Relaxed surfaces of YBaSb4NaLi2Cd2 (P21/m)

Miller indices refer to the conventional cell with roughly a = 8.3 Å, b = 4.7 Å, c = 15.6 Å, beta = 90.2°. A slab's termination, or an adsorbate's site, needn't be the most stable one. Unless it was free, the lattice is the bulk crystal's, which may come from another functional.

A (101) slab (4 Ba, 8 Cd, 8 Li, 4 Na, 16 Sb and 4 Y atoms), relaxed in r2SCAN:
44
Lattice="4.7166 0 0 0 17.658 0 0 0 29.3258" pbc="T T F"
Na 1.179 11.154 7.654
Cd 3.537 1.821 8.564
Sb 1.179 3.327 8.819
Sb 3.537 12.729 9.006
Ba 3.537 5.981 9.092
Sb 1.179 8.517 9.27
Y 1.179 14.729 9.496
Sb 3.537 16.867 9.625
Cd 3.537 9.913 10.064
Li 1.179 0.566 10.205
Li 1.179 11.539 10.866
Li 3.537 1.925 11.367
Cd 1.179 3.811 11.74
Li 3.537 13.102 11.849
Sb 1.179 14.472 12.44
Sb 3.537 5.294 12.475
Ba 1.179 7.896 12.771
Y 3.537 16.601 12.828
Sb 3.537 10.474 13.029
Sb 1.179 1.078 13.104
Cd 1.179 11.897 13.959
Na 3.537 2.742 14.066
Na 1.179 14.916 15.259
Cd 3.537 5.761 15.367
Sb 3.537 16.58 16.222
Sb 1.179 7.184 16.297
Y 1.179 1.057 16.498
Ba 3.537 9.762 16.555
Sb 3.537 3.186 16.886
Sb 1.179 12.364 16.851
Li 1.179 4.556 17.477
Cd 3.537 13.847 17.586
Li 1.179 15.732 17.959
Li 3.537 6.119 18.46
Li 3.537 17.092 19.121
Cd 1.179 7.745 19.261
Sb 1.179 0.791 19.701
Y 3.537 2.929 19.83
Sb 3.537 9.141 20.055
Ba 1.179 11.677 20.234
Sb 1.179 4.929 20.32
Sb 3.537 14.331 20.507
Cd 1.179 15.837 20.762
Na 3.537 6.504 21.672

A (001) slab (2 Ba, 4 Cd, 4 Li, 2 Na, 8 Sb and 2 Y atoms), relaxed in r2SCAN with the first 9 atoms held:
22
Lattice="4.7166 0 0 0 8.2904 0 0 0 30.2529" pbc="T T F"
Sb 3.537 0.838 13.088
Sb 1.179 4.719 13.08
Li 3.537 3.615 13.983
Na 1.179 7.493 14.037
Li 1.179 2.184 14.929
Cd 1.179 4.91 16.03
Cd 3.537 0.597 16.071
Sb 3.537 3.404 16.911
Sb 1.179 7.596 17.078
Li 3.537 6.086 8.448
Na 3.537 0.919 8.452
Li 1.179 4.774 9.411
Sb 1.179 7.492 9.601
Sb 3.537 3.583 9.739
Y 1.179 2.063 11.331
Y 3.537 6.232 11.542
Ba 1.179 2.063 19.187
Ba 3.537 6.155 19.19
Sb 3.537 0.653 21.466
Sb 1.179 4.798 21.5
Cd 3.537 3.396 21.985
Cd 1.179 7.553 21.963

A (102) slab (4 Ba, 8 Cd, 8 Li, 4 Na, 16 Sb and 4 Y atoms), relaxed in r2SCAN:
44
Lattice="4.7166 0 0 0 22.7851 0 0 0 25.7555" pbc="T T F"
Sb 3.537 3.294 7.886
Na 1.179 8.35 8.291
Sb 3.537 14.395 8.419
Ba 1.179 0.866 8.504
Cd 1.179 4.581 8.599
Li 1.179 15.594 8.716
Sb 3.537 21.028 8.925
Y 1.179 12.334 8.963
Sb 3.537 10.259 9.143
Li 3.537 17.247 9.063
Cd 1.179 19.634 9.423
Sb 1.179 6.427 10.802
Cd 3.537 8.01 11.025
Sb 1.179 17.216 11.023
Li 1.179 9.806 11.267
Na 3.537 19.065 11.409
Ba 3.537 3.83 11.453
Y 3.537 15.029 11.452
Cd 3.537 22.409 11.568
Li 3.537 11.494 11.729
Sb 1.179 12.969 11.878
Sb 1.179 1.263 12.046
Sb 3.537 9.406 13.709
Sb 3.537 20.484 13.877
Li 1.179 21.959 14.027
Cd 1.179 11.045 14.188
Ba 1.179 6.838 14.303
Na 1.179 14.388 14.347
Y 1.179 18.424 14.304
Li 3.537 0.862 14.488
Cd 1.179 2.659 14.73
Sb 3.537 16.237 14.733
Sb 3.537 4.241 14.953
Cd 3.537 13.819 16.333
Sb 1.179 0.409 16.613
Li 1.179 16.206 16.692
Sb 1.179 12.425 16.831
Y 3.537 21.119 16.793
Li 3.537 17.859 17.039
Cd 3.537 6.088 17.156
Ba 3.537 9.802 17.252
Sb 1.179 19.058 17.337
Na 3.537 2.318 17.465
Sb 1.179 7.375 17.869

A (11-4) slab (8 Ba, 16 Cd, 16 Li, 8 Na, 32 Sb and 8 Y atoms), relaxed in r2SCAN with the first 44 atoms held:
88
Lattice="9.5382 0 0 0.1482 22.576 0 0 0 25.6848" pbc="T T F"
Sb 6.145 18.312 10.724
Sb 1.335 18.18 10.829
Cd 3.67 19.865 10.985
Sb 1.186 6.553 11.125
Cd 8.584 19.897 11.071
Li 6.039 21.6 11.115
Sb 6.185 6.653 11.209
Li 3.481 0.649 11.354
Y 3.627 4.465 11.398
Na 3.598 8.207 11.376
Ba 8.461 15.729 11.416
Ba 3.767 15.761 11.445
Na 8.482 0.708 11.485
Y 8.453 4.449 11.462
Li 8.599 8.265 11.506
Sb 5.895 2.261 11.652
Sb 1.355 2.362 11.736
Li 6.189 9.89 11.745
Cd 3.644 11.594 11.789
Cd 8.558 11.625 11.876
Sb 1.354 13.31 12.031
Sb 6.083 13.178 12.136
Sb 3.812 21.283 13.549
Sb 8.541 21.152 13.654
Cd 1.189 0.261 13.809
Cd 6.104 0.292 13.896
Li 3.558 1.996 13.94
Sb 8.392 9.524 13.949
Sb 3.853 9.625 14.033
Li 1.148 3.621 14.179
Y 1.294 7.437 14.223
Na 1.265 11.178 14.2
Ba 6.128 18.701 14.24
Na 6.15 3.679 14.309
Y 6.121 7.421 14.287
Li 6.266 11.237 14.33
Ba 1.435 18.733 14.269
Sb 3.562 5.232 14.476
Sb 8.561 5.333 14.56
Li 3.857 12.862 14.569
Cd 1.311 14.565 14.613
Cd 6.226 14.596 14.7
Sb 8.56 16.281 14.856
Sb 3.751 16.15 14.961
Sb 3.693 15.12 7.847
Sb 8.463 15.364 7.784
Na 5.823 5.326 8.127
Sb 3.565 3.481 8.425
Na 1.5 20.255 8.356
Sb 8.44 3.711 8.454
Ba 1.279 12.773 8.534
Cd 5.989 16.48 8.528
Li 6.009 20.439 8.527
Ba 6.092 12.792 8.584
Cd 1.392 16.44 8.588
Li 1.358 4.949 8.698
Li 8.412 18.197 8.736
Y 1.232 1.554 8.836
Y 6.002 1.596 8.763
Sb 8.415 21.842 8.796
Sb 3.834 22.022 8.935
Sb 3.696 10.306 9.08
Li 8.488 6.643 9.181
Sb 8.393 10.21 9.158
Cd 6.004 8.727 9.256
Cd 1.297 8.918 9.535
Cd 8.45 2.968 16.15
Cd 3.743 3.159 16.429
Sb 1.355 1.676 16.527
Li 1.26 5.243 16.504
Sb 6.051 1.579 16.605
Sb 6.062 12.44 16.749
Y 8.516 10.332 16.848
Y 3.745 10.29 16.922
Sb 1.48 12.62 16.889
Li 1.483 16.264 16.949
Li 8.39 6.937 16.986
Cd 8.503 18.022 17.097
Ba 3.803 21.67 17.101
Sb 1.307 8.175 17.231
Li 3.887 14.023 17.158
Cd 3.906 17.982 17.157
Ba 8.616 21.689 17.151
Sb 6.182 8.405 17.26
Na 8.395 14.207 17.329
Na 3.924 6.56 17.558
Sb 6.202 19.342 17.838
Sb 1.433 19.098 17.901
